Relaxed structures: Fm-3m Pb(110) on P63mc AlN(11-20)

3 cells of Pb(110) on 2 of AlN(11-20), with [001] along [0001]; the film is strained by +2.1% and +0.2% in the plane and −1.1% along its normal. The learned potential PET-MAD placed the film on the substrate, for up to three pairs of terminations. DFT then relaxed up to 6 Å on each side of the interface, with the rest of the substrate held and the rest of the film rigid, and the same atoms of each slab alone.

The interface (Al48N48Pb21), relaxed in r2SCAN+rVV10:
117
Lattice="4.9718 0 0 0 10.7442 0 0 0 43.2" pbc="T T F"
N 3.107 0.896 6.863
N 0.623 4.478 6.864
N 3.107 6.269 6.863
N 0.623 9.85 6.864
Al 4.869 0.734 7.035
Al 2.385 4.64 7.032
Al 4.869 6.106 7.035
Al 2.385 10.012 7.032
Al 2.488 1.804 8.347
Al 0.001 3.568 8.346
Al 2.488 7.176 8.347
Al 0.001 8.94 8.346
N 0.591 1.79 8.384
N 3.077 3.582 8.382
N 0.591 7.162 8.384
N 3.077 8.954 8.382
N 3.063 0.905 9.94
N 0.577 4.468 9.939
N 3.063 6.277 9.94
N 0.577 9.84 9.939
Al 4.963 0.891 9.959
Al 2.478 4.482 9.958
Al 4.963 6.263 9.959
Al 2.478 9.854 9.958
N 0.582 1.79 11.492
Al 2.478 1.794 11.494
N 3.068 3.582 11.491
Al 4.963 3.579 11.493
N 0.582 7.162 11.492
Al 2.478 7.166 11.494
N 3.068 8.954 11.491
Al 4.963 8.951 11.493
N 3.066 0.895 13.04
Al 4.963 0.895 13.04
N 0.58 4.477 13.04
Al 2.478 4.477 13.04
N 3.066 6.267 13.04
Al 4.963 6.267 13.04
N 0.58 9.849 13.04
Al 2.478 9.849 13.04
N 0.58 1.791 14.591
Al 2.478 1.791 14.591
N 3.066 3.581 14.591
Al 4.963 3.581 14.591
N 0.58 7.163 14.591
Al 2.478 7.163 14.591
N 3.066 8.954 14.591
Al 4.963 8.954 14.591
N 3.066 0.895 16.142
Al 4.963 0.895 16.142
N 0.58 4.477 16.142
Al 2.478 4.477 16.142
N 3.066 6.267 16.142
Al 4.963 6.267 16.142
N 0.58 9.849 16.142
Al 2.478 9.849 16.142
N 0.58 1.791 17.693
Al 2.478 1.791 17.693
N 3.066 3.581 17.693
Al 4.963 3.581 17.693
N 0.58 7.163 17.693
Al 2.478 7.163 17.693
N 3.066 8.954 17.693
Al 4.963 8.954 17.693
N 3.069 0.898 19.245
Al 4.966 0.894 19.239
N 3.069 6.264 19.245
N 0.581 9.847 19.241
Al 2.478 9.849 19.241
N 0.581 4.475 19.253
Al 2.479 4.475 19.25
Al 4.967 6.265 19.25
N 0.586 1.799 20.78
Al 2.48 1.801 20.786
N 3.067 3.593 20.814
Al 4.967 3.588 20.81
N 0.582 7.146 20.814
Al 2.482 7.162 20.785
Al 4.965 8.944 20.788
N 3.068 8.953 20.783
Al 0.006 0.886 22.326
N 3.091 0.901 22.343
N 0.601 9.864 22.316
N 0.586 4.473 22.392
Al 2.482 4.472 22.394
Al 0 6.263 22.405
N 3.078 6.251 22.363
Al 2.491 9.86 22.359
Al 2.426 7.335 23.705
N 0.631 1.779 23.823
Al 2.46 1.85 23.804
N 3.109 8.969 23.838
Al 4.914 8.953 23.823
Al 4.935 3.501 23.888
N 3.103 3.564 23.914
N 0.624 7.234 23.874
Pb 0.598 0.271 25.791
Pb 1.749 4.18 25.973
Pb 0.925 7.273 26.426
Pb 3.03 1.588 27.306
Pb 3.387 8.944 27.828
Pb 3.751 5.465 27.944
Pb 1.089 3.292 29.701
Pb 1.159 10.587 29.668
Pb 1.315 6.956 29.78
Pb 3.618 1.538 31.331
Pb 3.618 5.12 31.331
Pb 3.618 8.701 31.331
Pb 1.134 3.336 33.051
Pb 1.134 6.917 33.051
Pb 1.134 10.498 33.051
Pb 3.618 1.549 34.877
Pb 3.618 5.131 34.877
Pb 3.618 8.712 34.877
Pb 1.134 3.336 36.324
Pb 1.134 6.917 36.324
Pb 1.134 10.499 36.324

The strained slab of Fm-3m Pb(110) alone (Pb21), relaxed in r2SCAN+rVV10:
21
Lattice="4.9718 0 0 0 10.7442 0 0 0 23.04" pbc="T T F"
Pb 1.197 3.347 6.585
Pb 1.197 6.928 6.585
Pb 1.197 10.51 6.585
Pb 3.683 1.554 8.007
Pb 3.683 5.136 8.007
Pb 3.683 8.717 8.007
Pb 1.196 3.342 9.812
Pb 1.196 6.924 9.812
Pb 1.196 10.505 9.812
Pb 3.681 1.548 11.536
Pb 3.681 5.129 11.536
Pb 3.681 8.711 11.536
Pb 1.197 3.345 13.256
Pb 1.197 6.927 13.256
Pb 1.197 10.508 13.256
Pb 3.681 1.559 15.082
Pb 3.681 5.14 15.082
Pb 3.681 8.722 15.082
Pb 1.197 3.346 16.528
Pb 1.197 6.927 16.528
Pb 1.197 10.509 16.528
